Relaxed structures: Fm-3m NbN(100) on F-43m SiC(100)

2 cells of NbN(100) on 2 of SiC(100), with [010] along [001]; the film is strained by −1.2% and −1.2% in the plane and +0.7% along its normal. The learned potential PET-MAD placed the film on the substrate, for up to three pairs of terminations. DFT then relaxed up to 6 Å on each side of the interface, with the rest of the substrate held and the rest of the film rigid, and the same atoms of each slab alone.

The slab of F-43m SiC(100) alone (18 C and 18 Si atoms), relaxed in r2SCAN+rVV10:
36
Lattice="3.0762 3.0762 0 -3.0762 3.0762 0 0 0 33.6" pbc="T T F"
C -1.54 3.111 6.983
Si -2.813 3.08 8.142
Si -0.267 3.081 8.14
C -0.004 1.541 9.191
C 0.003 4.617 9.191
Si 1.538 1.551 10.29
Si 1.539 4.606 10.292
C -1.54 3.078 11.364
C 1.538 3.078 11.369
Si 0 0 12.461
Si -0.002 3.076 12.46
C 0 1.538 13.54
C 0 4.614 13.54
Si -1.538 1.538 14.627
Si 1.538 1.538 14.627
C -1.538 3.076 15.715
C 1.538 3.076 15.715
Si 0 0 16.802
Si 0 3.076 16.802
C 0 1.538 17.89
C 0 4.614 17.89
Si -1.538 1.538 18.978
Si 1.538 1.538 18.978
C -1.538 3.076 20.065
C 1.538 3.076 20.065
Si 0 0.003 21.154
Si 0 3.073 21.154
C -0.007 1.538 22.246
C 0.008 4.614 22.238
Si -1.53 4.614 23.311
Si 1.531 4.614 23.351
C 1.539 3.043 24.419
C -1.537 3.11 24.419
Si 0 0.23 25.491
Si 0.001 2.845 25.491
C -0.456 1.538 26.55

The strained slab of Fm-3m NbN(100) alone (12 N and 12 Nb atoms), relaxed in r2SCAN+rVV10:
24
Lattice="3.0762 3.0762 0 -3.0762 3.0762 0 0 0 25.6" pbc="T T F"
N -2.266 3.097 7.055
N 0.797 3.082 7.056
Nb -0.753 1.535 7.426
Nb -0.717 4.646 7.426
Nb -2.335 3.02 9.374
Nb 0.868 3.154 9.375
N -0.667 1.612 9.526
N -0.8 4.562 9.526
N -2.333 3.001 11.627
N 0.88 3.164 11.626
Nb -0.637 1.618 11.768
Nb -0.815 4.546 11.766
N -0.727 1.536 13.899
Nb -2.265 3.074 13.899
Nb 0.811 3.074 13.899
N -0.727 4.612 13.899
N -2.264 3.074 16.07
N 0.812 3.074 16.07
Nb -0.727 1.536 16.275
Nb -0.727 4.612 16.275
Nb -2.258 3.071 18.202
Nb 0.818 3.071 18.202
N -0.719 1.534 18.487
N -0.719 4.61 18.487

The interface (18 C, 12 N, 12 Nb and 18 Si atoms), relaxed in r2SCAN+rVV10:
60
Lattice="3.0762 3.0762 0 -3.0762 3.0762 0 0 0 46.08" pbc="T T F"
Si 1.528 1.548 6.779
C 1.538 2.413 8.422
C -1.538 3.746 8.418
Si 0 0.004 9.358
Si -0.002 3.078 9.359
C -0.082 1.541 10.464
C 0.082 4.617 10.463
Si 1.538 1.54 11.525
Si -1.538 1.54 11.595
C -1.538 3.093 12.645
C 1.538 3.063 12.645
Si 0 0 13.731
Si 0 3.076 13.731
C 0 1.538 14.818
C 0 4.614 14.818
Si -1.538 1.538 15.906
Si 1.538 1.538 15.906
C -1.538 3.076 16.994
C 1.538 3.076 16.994
Si 0 0 18.081
Si 0 3.076 18.081
C 0 1.538 19.169
C 0 4.614 19.169
Si -1.538 1.538 20.256
Si 1.538 1.538 20.256
C -1.536 3.076 21.344
C 1.543 3.076 21.344
Si -3.073 3.077 22.435
Si 0.003 3.074 22.428
C 0.001 1.541 23.521
C -0.001 4.609 23.519
Si -1.538 1.541 24.622
Si 1.539 1.541 24.623
C -1.599 3.079 25.696
C 1.597 3.08 25.696
Si -0.001 3.071 26.372
N -0.001 1.761 27.81
N 0 4.401 27.815
Nb -1.794 3.082 28.068
Nb 1.793 3.082 28.069
Nb 0.005 1.556 30.062
Nb -0.008 4.607 30.064
N -1.547 3.076 30.305
N 1.544 3.086 30.305
N 0 1.647 32.36
N -0.001 4.507 32.359
Nb -1.661 3.076 32.477
Nb 1.662 3.077 32.479
Nb -0.001 1.556 34.632
N -1.539 3.094 34.632
N 1.537 3.094 34.632
Nb -0.001 4.632 34.632
N -0.001 1.556 36.803
N -0.001 4.632 36.803
Nb -1.539 3.094 37.008
Nb 1.537 3.094 37.008
Nb 0.006 1.553 38.935
Nb 0.006 4.629 38.935
N -1.531 3.092 39.221
N 1.545 3.092 39.221

The slab of F-43m SiC(100) alone (18 C and 18 Si atoms), relaxed in r2SCAN+rVV10:
36
Lattice="3.0762 3.0762 0 -3.0762 3.0762 0 0 0 33.6" pbc="T T F"
Si 1.528 1.548 6.584
C 1.538 2.413 8.227
C -1.538 3.746 8.223
Si 0 0.004 9.164
Si -0.002 3.078 9.164
C -0.082 1.541 10.269
C 0.082 4.617 10.268
Si 1.538 1.54 11.33
Si -1.538 1.54 11.401
C -1.538 3.093 12.45
C 1.538 3.063 12.45
Si 0 0 13.536
Si 0 3.076 13.536
C 0 1.538 14.623
C 0 4.614 14.623
Si -1.538 1.538 15.711
Si 1.538 1.538 15.711
C -1.538 3.076 16.799
C 1.538 3.076 16.799
Si 0 0 17.886
Si 0 3.076 17.886
C 0 1.538 18.974
C 0 4.614 18.974
Si -1.538 1.538 20.061
Si 1.538 1.538 20.061
C -1.524 3.076 21.151
C 1.522 3.076 21.15
Si 3.075 3.075 22.2
Si 0 3.076 22.28
C -0.001 1.45 23.333
C -0.002 4.7 23.334
Si 1.537 1.537 24.444
Si 1.537 4.612 24.443
C -0.836 3.075 25.371
C 0.834 3.075 25.372
Si -0.001 3.073 27.037
